Relaxed surfaces of Y6CoBi2 (P-62m)

Miller indices refer to the conventional cell with roughly a = 8.3 Å, c = 4.1 Å. A slab's termination, or an adsorbate's site, needn't be the most stable one. Unless it was free, the lattice is the bulk crystal's, which may come from another functional.

A (11-20) slab (6 Bi, 3 Co and 18 Y atoms), relaxed in r2SCAN with the first 9 atoms held:
27
Lattice="4.1324 0 0 0 14.4942 0 0 0 26.5731" pbc="T T F"
Y 2.066 7.247 11.834
Y 0 4.385 12.118
Y 0 10.109 12.118
Y 0 0 12.891
Bi 2.066 2.416 13.771
Co 0 7.247 13.771
Bi 2.066 12.079 13.771
Y 2.066 5.57 14.739
Y 2.066 8.924 14.739
Y 2.066 0 7.444
Y 0 2.852 8.198
Y 0 11.642 8.198
Y 0 7.247 9.004
Co 0 0 9.168
Bi 2.066 4.914 9.523
Bi 2.066 9.581 9.523
Y 2.066 1.635 10.5
Y 2.066 12.86 10.5
Y 2.066 0 16.103
Y 0 2.858 16.26
Y 0 11.636 16.26
Y 0 7.247 17.281
Co 0 0 17.884
Bi 2.066 4.804 17.877
Bi 2.066 9.691 17.877
Y 2.066 1.696 18.956
Y 2.066 12.799 18.956

A (21-30) slab (8 Bi, 4 Co and 24 Y atoms), relaxed in r2SCAN with the first 12 atoms held:
36
Lattice="4.1324 0 0 0 22.1403 0 0 0 26.9488" pbc="T T F"
Y 0 20.599 11.471
Bi 2.066 6.326 11.64
Co 0 1.581 12.553
Y 0 11.987 13.128
Y 0 16.439 13.059
Y 2.066 3.411 13.187
Y 2.066 9.123 13.39
Bi 2.066 18.977 13.466
Y 2.066 0.118 13.821
Y 0 6.366 14.21
Bi 2.066 14.233 14.379
Co 0 9.489 15.292
Y 2.066 15.367 7.768
Y 0 18.413 7.883
Y 0 12.657 9.043
Bi 2.066 20.557 9.026
Co 0 16.048 9.381
Y 2.066 17.597 10.44
Y 2.066 1.224 10.622
Y 0 4.132 10.678
Y 0 8.538 10.651
Bi 2.066 10.927 10.687
Y 2.066 14.387 10.995
Y 2.066 11.331 15.883
Y 0 19.936 15.865
Y 0 2.306 16.036
Bi 2.066 4.786 16.133
Y 2.066 17.119 16.189
Y 2.066 8.051 16.643
Y 0 14.34 16.861
Bi 2.066 0.051 17.048
Co 0 17.731 17.867
Y 0 10.632 18.433
Y 2.066 19.43 18.717
Bi 2.066 12.933 18.877
Y 2.066 16.105 19.266

A (0001) slab (6 Bi, 3 Co and 18 Y atoms), relaxed in r2SCAN with the first 9 atoms held:
27
Lattice="8.3682 0 0 -4.1841 7.2471 0 0 0 25.6309" pbc="T T F"
Co 0 0 11.782
Y 3.305 0 11.782
Y -1.652 2.862 11.782
Y 2.532 4.385 11.782
Y 6.432 0 13.849
Y 0.968 1.677 13.849
Bi 4.184 2.416 13.849
Bi 0 4.831 13.849
Y -3.216 5.57 13.849
Y 2.539 0 7.562
Y -1.27 2.199 7.562
Y 2.914 5.048 7.562
Co 0 0 8.331
Bi 4.184 2.416 9.286
Bi 0 4.831 9.286
Y 6.321 0 9.978
Y 1.024 1.773 9.978
Y -3.161 5.474 9.978
Y 3.289 0 15.855
Y -1.644 2.848 15.855
Y 2.54 4.399 15.855
Co 0 0 16.231
Y 6.227 0 17.909
Y 1.071 1.854 17.909
Y -3.114 5.393 17.909
Bi 4.184 2.416 17.994
Bi 0 4.831 17.994
